Relaxed structures: R-3m Sb2Te3(0001) on I-42d AgGaTe2(101)

8 cells of Sb2Te3(0001) on 3 of AgGaTe2(101), with [10-10] along [11-1]; the film is strained by +2.3% and −0.6% in the plane and −0.9% along its normal. The learned potential PET-MAD placed the film on the substrate, for up to three pairs of terminations. DFT then relaxed up to 6 Å on each side of the interface, with the rest of the substrate held and the rest of the film rigid, and the same atoms of each slab alone.

The interface (24 Ag, 24 Ga, 48 Sb and 120 Te atoms), relaxed in r2SCAN+rVV10:
216
Lattice="-3.1598 6.8112 0 -15.799 -6.8112 0 0 0 64.8" pbc="T T F"
Te -14.139 -5.548 6.591
Te -10.979 1.263 6.591
Te -4.66 1.263 6.591
Te -14.206 -1.323 7.532
Te -7.886 -1.323 7.532
Te -4.727 5.488 7.532
Ga -13.032 -3.6 7.802
Ga -9.872 3.211 7.802
Ga -3.552 3.211 7.802
Ga -15.827 -6.21 8.46
Ga -12.667 0.601 8.46
Ga -6.348 0.601 8.46
Te -10.935 -4.075 9.223
Te -7.775 2.736 9.223
Te -1.456 2.736 9.223
Ag -15.658 -1.855 9.839
Ag -9.338 -1.854 9.839
Ag -6.178 4.957 9.839
Te -17.527 0.058 10.599
Te -11.207 0.058 10.599
Te -4.888 0.058 10.599
Ag -12.67 -4.686 11.303
Ag -9.51 2.125 11.303
Ag -3.191 2.126 11.303
Te -14.219 -2.536 12.117
Te -7.9 -2.535 12.117
Te -4.74 4.276 12.117
Ga -12.639 -0.518 12.718
Ga -6.32 -0.518 12.718
Ga -3.16 6.293 12.718
Te -14.107 1.551 13.418
Te -7.788 1.551 13.418
Te -1.468 1.551 13.418
Ga -15.799 -3.191 14.118
Ga -9.479 -3.191 14.118
Ga -6.32 3.62 14.118
Te -17.379 -1.173 14.719
Te -11.059 -1.174 14.719
Te -4.74 -1.173 14.719
Ag -15.799 0.948 15.517
Ag -9.479 0.948 15.517
Ag -3.16 0.948 15.517
Te -14.331 -3.794 16.217
Te -11.171 3.017 16.217
Te -4.852 3.017 16.217
Ag -12.639 -1.725 16.917
Ag -6.32 -1.725 16.917
Ag -3.16 5.086 16.917
Te -14.219 0.396 17.716
Te -7.899 0.396 17.716
Te -1.58 0.396 17.716
Ga -15.799 -4.398 18.317
Ga -12.639 2.414 18.317
Ga -6.32 2.414 18.317
Te -17.267 -2.328 19.016
Te -10.947 -2.328 19.016
Te -7.788 4.483 19.016
Ga -15.799 -0.259 19.716
Ga -9.479 -0.259 19.716
Ga -3.16 -0.259 19.716
Te -14.219 -5.053 20.317
Te -11.059 1.758 20.317
Te -4.74 1.758 20.317
Ag -12.639 -2.932 21.116
Ag -9.479 3.88 21.116
Ag -3.16 3.879 21.116
Te -14.331 -0.863 21.816
Te -8.011 -0.863 21.816
Te -4.852 5.949 21.816
Ag -15.799 -5.604 22.515
Ag -12.639 1.207 22.515
Ag -6.32 1.207 22.515
Te -17.317 -3.451 23.265
Te -11.036 -3.458 23.313
Te -7.84 3.388 23.266
Ga -9.465 -1.454 23.938
Ga -15.74 -1.488 23.981
Ga -6.296 5.392 23.952
Te -17.226 0.619 24.567
Te -10.887 0.674 24.574
Te -4.588 0.686 24.597
Ga -12.563 -4.156 25.326
Ga -9.385 2.754 25.26
Ga -3.055 2.752 25.273
Te -7.832 -2.039 25.928
Te -4.606 4.814 25.895
Te -14.145 -2.141 26.005
Ag -12.874 0.383 26.358
Ag -6.6 0.494 26.399
Ag -0.257 0.535 26.4
Ag -9.508 -3.505 27.41
Te -8.428 2.113 27.539
Te -14.839 1.768 27.585
Te -2.18 2.028 27.57
Ag -6.085 3.374 27.586
Ag -15.499 -3.7 27.831
Te -14.226 -4.835 30.239
Te -13.655 -0.676 30.344
Te -10.01 -3.182 30.38
Te -17.619 -2.328 30.364
Te -6.18 -1.519 30.356
Te -2.207 0.046 30.412
Te -5.709 2.74 30.382
Te -9.811 0.955 30.467
Sb -16.574 -4.652 31.996
Sb -12.636 -2.916 31.965
Sb -8.277 3.008 32.033
Sb -8.63 -1.247 32.105
Sb -16.157 -0.427 32.06
Sb -4.675 0.402 32.079
Sb -12.218 1.288 32.121
Sb -4.276 4.71 32.113
Te -15.094 -2.6 33.93
Te -11.154 -0.967 34.022
Te -18.613 -0.058 34.014
Te -10.709 3.298 34.034
Te -6.791 5.009 34.021
Te -7.161 0.796 34.053
Te -14.712 1.638 34.074
Te -3.23 2.442 34.083
Sb -13.99 -4.888 36.001
Sb -10.041 -3.186 36.001
Sb -17.545 -2.334 36.001
Sb -6.091 -1.483 36.001
Sb -13.595 -0.631 36.001
Sb -2.141 0.22 36.001
Sb -9.646 1.071 36.001
Sb -5.696 2.774 36.001
Te -16.48 -4.597 37.686
Te -12.531 -2.895 37.686
Te -8.581 -1.192 37.686
Te -16.085 -0.34 37.686
Te -4.631 0.511 37.686
Te -12.136 1.362 37.686
Te -8.186 3.065 37.686
Te -4.236 4.768 37.686
Te -15.077 -2.647 40.685
Te -11.127 -0.945 40.685
Te -18.631 -0.093 40.685
Te -7.177 0.758 40.685
Te -14.682 1.61 40.685
Te -3.227 2.461 40.685
Te -10.732 3.312 40.685
Te -6.782 5.015 40.685
Sb -14.015 -4.909 42.369
Sb -10.065 -3.206 42.369
Sb -17.57 -2.354 42.369
Sb -6.116 -1.503 42.369
Sb -13.62 -0.652 42.369
Sb -2.166 0.2 42.369
Sb -9.67 1.051 42.369
Sb -5.721 2.754 42.369
Te -16.503 -4.615 44.328
Te -12.553 -2.912 44.328
Te -8.604 -1.209 44.328
Te -16.108 -0.358 44.328
Te -4.654 0.494 44.328
Te -12.158 1.345 44.328
Te -8.209 3.048 44.328
Te -4.259 4.75 44.328
Sb -15.044 -2.618 46.289
Sb -11.094 -0.915 46.289
Sb -18.598 -0.064 46.289
Sb -7.144 0.787 46.289
Sb -14.649 1.639 46.289
Sb -3.194 2.49 46.289
Sb -10.699 3.342 46.289
Sb -6.749 5.045 46.289
Te -13.979 -4.881 47.974
Te -10.029 -3.178 47.974
Te -17.534 -2.327 47.974
Te -6.079 -1.476 47.974
Te -13.584 -0.624 47.974
Te -2.13 0.227 47.974
Te -9.634 1.079 47.974
Te -5.684 2.781 47.974
Te -16.525 -4.634 50.973
Te -12.575 -2.931 50.973
Te -8.625 -1.228 50.973
Te -16.13 -0.377 50.973
Te -4.676 0.474 50.973
Te -12.18 1.326 50.973
Te -8.23 3.029 50.973
Te -4.281 4.731 50.973
Sb -15.068 -2.638 52.657
Sb -11.119 -0.935 52.657
Sb -18.623 -0.084 52.657
Sb -7.169 0.767 52.657
Sb -14.674 1.619 52.657
Sb -3.219 2.47 52.657
Sb -10.724 3.322 52.657
Sb -6.774 5.024 52.657
Te -13.985 -4.887 54.605
Te -10.036 -3.184 54.605
Te -17.54 -2.333 54.605
Te -6.086 -1.481 54.605
Te -13.59 -0.63 54.605
Te -2.136 0.221 54.605
Te -9.641 1.073 54.605
Te -5.691 2.776 54.605
Sb -16.47 -4.585 56.569
Sb -12.52 -2.882 56.569
Sb -8.57 -1.179 56.569
Sb -16.075 -0.328 56.569
Sb -4.62 0.523 56.569
Sb -12.125 1.375 56.569
Sb -8.175 3.078 56.569
Sb -4.226 4.78 56.569
Te -15.004 -2.582 58.246
Te -11.054 -0.879 58.246
Te -18.558 -0.028 58.246
Te -7.104 0.823 58.246
Te -14.609 1.675 58.246
Te -3.154 2.526 58.246
Te -10.659 3.378 58.246
Te -6.709 5.08 58.246

The strained slab of R-3m Sb2Te3(0001) alone (48 Sb and 72 Te atoms), relaxed in r2SCAN+rVV10:
120
Lattice="-3.1598 6.8112 0 -15.799 -6.8112 0 0 0 40.96" pbc="T T F"
Te -14.066 -4.95 6.562
Te -10.119 -3.249 6.566
Te -17.62 -2.397 6.567
Te -6.166 -1.545 6.565
Te -13.673 -0.696 6.567
Te -2.219 0.157 6.564
Te -9.718 1.012 6.565
Te -5.773 2.711 6.561
Sb -16.549 -4.652 8.241
Sb -12.602 -2.948 8.243
Sb -8.652 -1.243 8.239
Sb -16.156 -0.394 8.243
Sb -4.702 0.459 8.242
Sb -12.204 1.309 8.24
Sb -8.255 3.014 8.242
Sb -4.309 4.715 8.241
Te -15.083 -2.647 10.2
Te -11.131 -0.942 10.2
Te -18.637 -0.092 10.201
Te -7.183 0.762 10.202
Te -14.686 1.611 10.203
Te -3.233 2.463 10.202
Te -10.738 3.315 10.201
Te -6.788 5.018 10.202
Sb -13.999 -4.889 12.153
Sb -10.049 -3.187 12.153
Sb -17.553 -2.335 12.153
Sb -6.099 -1.484 12.153
Sb -13.604 -0.632 12.153
Sb -2.149 0.219 12.153
Sb -9.654 1.07 12.153
Sb -5.704 2.773 12.153
Te -16.489 -4.598 13.838
Te -12.539 -2.895 13.838
Te -8.589 -1.193 13.838
Te -16.094 -0.341 13.838
Te -4.639 0.51 13.838
Te -12.144 1.362 13.838
Te -8.194 3.064 13.838
Te -4.245 4.767 13.838
Te -15.085 -2.648 16.837
Te -11.135 -0.945 16.837
Te -18.64 -0.094 16.837
Te -7.185 0.757 16.837
Te -14.69 1.609 16.837
Te -3.236 2.46 16.837
Te -10.74 3.312 16.837
Te -6.79 5.014 16.837
Sb -14.024 -4.909 18.521
Sb -10.074 -3.207 18.521
Sb -17.578 -2.355 18.521
Sb -6.124 -1.504 18.521
Sb -13.629 -0.652 18.521
Sb -2.174 0.199 18.521
Sb -9.679 1.05 18.521
Sb -5.729 2.753 18.521
Te -16.511 -4.616 20.481
Te -12.562 -2.913 20.481
Te -8.612 -1.21 20.481
Te -16.116 -0.359 20.481
Te -4.662 0.493 20.481
Te -12.167 1.344 20.481
Te -8.217 3.047 20.481
Te -4.267 4.75 20.481
Sb -15.052 -2.619 22.441
Sb -11.102 -0.916 22.441
Sb -18.607 -0.065 22.441
Sb -7.152 0.787 22.441
Sb -14.657 1.638 22.441
Sb -3.203 2.49 22.441
Sb -10.707 3.341 22.441
Sb -6.758 5.044 22.441
Te -13.987 -4.882 24.126
Te -10.037 -3.179 24.126
Te -17.542 -2.328 24.126
Te -6.088 -1.476 24.126
Te -13.592 -0.625 24.126
Te -2.138 0.226 24.126
Te -9.643 1.078 24.126
Te -5.693 2.781 24.126
Te -16.533 -4.635 27.125
Te -12.583 -2.932 27.125
Te -8.634 -1.229 27.125
Te -16.138 -0.378 27.125
Te -4.684 0.474 27.125
Te -12.188 1.325 27.125
Te -8.239 3.028 27.125
Te -4.289 4.731 27.125
Sb -15.077 -2.639 28.81
Sb -11.127 -0.936 28.81
Sb -18.631 -0.085 28.81
Sb -7.177 0.767 28.81
Sb -14.682 1.618 28.81
Sb -3.228 2.469 28.81
Sb -10.732 3.321 28.81
Sb -6.782 5.024 28.81
Te -13.994 -4.888 30.758
Te -10.044 -3.185 30.758
Te -17.549 -2.333 30.758
Te -6.094 -1.482 30.758
Te -13.599 -0.631 30.758
Te -2.144 0.221 30.758
Te -9.649 1.072 30.758
Te -5.699 2.775 30.758
Sb -16.478 -4.586 32.721
Sb -12.528 -2.883 32.721
Sb -8.579 -1.18 32.721
Sb -16.083 -0.329 32.721
Sb -4.629 0.523 32.721
Sb -12.133 1.374 32.721
Sb -8.184 3.077 32.721
Sb -4.234 4.78 32.721
Te -15.012 -2.583 34.398
Te -11.062 -0.88 34.398
Te -18.567 -0.029 34.398
Te -7.112 0.823 34.398
Te -14.617 1.674 34.398
Te -3.163 2.525 34.398
Te -10.667 3.377 34.398
Te -6.717 5.08 34.398

The interface (24 Ag, 24 Ga, 48 Sb and 120 Te atoms), relaxed in r2SCAN+rVV10:
216
Lattice="-3.1598 6.8112 0 -15.799 -6.8112 0 0 0 67.2" pbc="T T F"
Te -11.688 -2.787 7.616
Te -8.528 4.024 7.616
Te -2.209 4.024 7.616
Ag -15.964 -4.25 8.34
Ag -12.804 2.561 8.34
Ag -6.484 2.561 8.34
Ag -16.153 -1.406 9.045
Ag -9.834 -1.406 9.045
Ag -3.514 -1.406 9.045
Te -14.064 -5.615 9.527
Te -10.905 1.196 9.527
Te -4.585 1.196 9.527
Ga -12.554 -3.451 9.976
Ga -9.394 3.36 9.976
Ga -3.075 3.361 9.976
Te -14.069 -1.418 10.791
Te -7.75 -1.418 10.791
Te -4.59 5.393 10.791
Ga -15.785 -6.113 11.469
Ga -12.625 0.698 11.469
Ga -6.306 0.698 11.469
Te -11.052 -4.105 12.057
Te -7.892 2.707 12.057
Te -1.572 2.707 12.057
Ag -15.799 -1.984 12.874
Ag -9.479 -1.984 12.874
Ag -6.32 4.827 12.874
Te -17.491 0.085 13.574
Te -11.171 0.085 13.574
Te -4.852 0.085 13.574
Ag -12.639 -4.657 14.274
Ag -9.479 2.155 14.274
Ag -3.16 2.155 14.274
Te -14.219 -2.536 15.072
Te -7.9 -2.535 15.072
Te -4.74 4.276 15.072
Ga -12.639 -0.518 15.673
Ga -6.32 -0.518 15.673
Ga -3.16 6.293 15.673
Te -14.107 1.551 16.373
Te -7.788 1.551 16.373
Te -1.468 1.551 16.373
Ga -15.799 -3.191 17.073
Ga -9.479 -3.191 17.073
Ga -6.32 3.62 17.073
Te -17.379 -1.173 17.674
Te -11.059 -1.174 17.674
Te -4.74 -1.173 17.674
Ag -15.799 0.948 18.472
Ag -9.479 0.948 18.472
Ag -3.16 0.948 18.472
Te -14.331 -3.794 19.172
Te -11.171 3.017 19.172
Te -4.852 3.017 19.172
Ag -12.639 -1.725 19.872
Ag -6.32 -1.725 19.872
Ag -3.16 5.086 19.872
Te -14.219 0.396 20.671
Te -7.899 0.396 20.671
Te -1.58 0.396 20.671
Ga -15.799 -4.398 21.272
Ga -12.639 2.414 21.272
Ga -6.32 2.414 21.272
Te -17.267 -2.328 21.971
Te -10.947 -2.328 21.971
Te -7.788 4.483 21.971
Ga -15.799 -0.259 22.671
Ga -9.479 -0.259 22.671
Ga -3.16 -0.259 22.671
Te -14.219 -5.053 23.272
Te -11.059 1.758 23.272
Te -4.74 1.758 23.272
Ag -12.652 -2.914 24.102
Ag -9.477 3.892 24.12
Ag -3.17 3.902 24.116
Te -14.368 -0.846 24.773
Te -8.037 -0.836 24.781
Te -4.895 5.976 24.782
Ag -15.609 -5.781 25.564
Ag -12.449 1.015 25.556
Ag -6.14 1.055 25.568
Te -17.231 -3.57 26.174
Te -10.917 -3.588 26.15
Te -7.747 3.271 26.204
Ga -15.836 -1.408 26.888
Ga -9.518 -1.44 26.879
Ga -3.197 -1.363 26.919
Ga -13.021 -4.035 27.54
Ga -9.856 2.743 27.57
Ga -3.533 2.829 27.58
Te -17.343 0.506 27.869
Te -11.036 0.47 27.854
Te -4.719 0.559 27.886
Te -14.104 -2.054 28.709
Te -7.819 -2.108 28.728
Te -4.53 4.896 28.682
Te -10.298 -2.554 31.718
Te -17.724 -1.731 31.721
Te -2.348 0.837 31.727
Te -9.824 1.706 31.73
Te -14.177 -4.323 31.758
Te -6.235 -0.848 31.787
Te -13.799 0.035 31.757
Te -5.938 3.332 31.778
Sb -16.674 -3.994 33.42
Sb -12.719 -2.281 33.417
Sb -8.775 -0.571 33.407
Sb -16.28 0.274 33.437
Sb -12.341 1.999 33.416
Sb -4.416 5.366 33.399
Sb -4.818 1.118 33.46
Sb -8.369 3.662 33.459
Te -15.603 -6.248 35.387
Te -11.641 -4.531 35.376
Te -7.707 -2.818 35.409
Te -15.204 -1.996 35.418
Te -3.725 -1.139 35.406
Te -11.254 -0.265 35.369
Te -7.302 1.406 35.394
Te -3.335 3.143 35.399
Sb -14.11 -4.233 37.364
Sb -10.16 -2.531 37.364
Sb -17.665 -1.679 37.364
Sb -6.21 -0.828 37.364
Sb -13.715 0.024 37.364
Sb -2.26 0.875 37.364
Sb -9.765 1.726 37.364
Sb -5.815 3.429 37.364
Te -16.6 -3.942 39.049
Te -12.65 -2.239 39.049
Te -8.7 -0.537 39.049
Te -16.205 0.315 39.049
Te -4.75 1.166 39.049
Te -12.255 2.018 39.049
Te -8.305 3.72 39.049
Te -4.356 5.423 39.049
Te -15.591 -6.249 42.048
Te -11.641 -4.546 42.048
Te -7.691 -2.844 42.048
Te -15.196 -1.992 42.048
Te -3.742 -1.141 42.048
Te -11.246 -0.289 42.048
Te -7.296 1.413 42.048
Te -3.347 3.116 42.048
Sb -14.134 -4.253 43.732
Sb -10.185 -2.551 43.732
Sb -17.689 -1.699 43.732
Sb -6.235 -0.848 43.732
Sb -13.74 0.004 43.732
Sb -2.285 0.855 43.732
Sb -9.79 1.706 43.732
Sb -5.84 3.409 43.732
Te -16.622 -3.96 45.692
Te -12.673 -2.257 45.692
Te -8.723 -0.554 45.692
Te -16.227 0.297 45.692
Te -4.773 1.149 45.692
Te -12.278 2 45.692
Te -8.328 3.703 45.692
Te -4.378 5.406 45.692
Sb -15.558 -6.22 47.652
Sb -11.608 -4.517 47.652
Sb -7.659 -2.814 47.652
Sb -15.163 -1.963 47.652
Sb -3.709 -1.112 47.652
Sb -11.213 -0.26 47.652
Sb -7.264 1.443 47.652
Sb -3.314 3.145 47.652
Te -14.098 -4.226 49.337
Te -10.149 -2.523 49.337
Te -17.653 -1.672 49.337
Te -6.199 -0.82 49.337
Te -13.703 0.031 49.337
Te -2.249 0.882 49.337
Te -9.754 1.734 49.337
Te -5.804 3.437 49.337
Te -16.644 -3.979 52.336
Te -12.694 -2.276 52.336
Te -8.745 -0.573 52.336
Te -16.249 0.278 52.336
Te -4.795 1.13 52.336
Te -12.299 1.981 52.336
Te -8.35 3.684 52.336
Te -4.4 5.387 52.336
Sb -15.583 -6.24 54.021
Sb -11.633 -4.537 54.021
Sb -7.683 -2.834 54.021
Sb -15.188 -1.983 54.021
Sb -3.734 -1.132 54.021
Sb -11.238 -0.28 54.021
Sb -7.288 1.423 54.021
Sb -3.339 3.125 54.021
Te -14.105 -4.232 55.969
Te -10.155 -2.529 55.969
Te -17.66 -1.678 55.969
Te -6.205 -0.826 55.969
Te -13.71 0.025 55.969
Te -2.256 0.877 55.969
Te -9.76 1.728 55.969
Te -5.81 3.431 55.969
Sb -16.589 -3.93 57.932
Sb -12.639 -2.227 57.932
Sb -8.69 -0.524 57.932
Sb -16.194 0.327 57.932
Sb -4.74 1.178 57.932
Sb -12.244 2.03 57.932
Sb -8.295 3.733 57.932
Sb -4.345 5.436 57.932
Te -15.518 -6.184 59.61
Te -11.568 -4.481 59.61
Te -7.618 -2.778 59.61
Te -15.123 -1.927 59.61
Te -3.669 -1.076 59.61
Te -11.173 -0.224 59.61
Te -7.223 1.478 59.61
Te -3.274 3.181 59.61
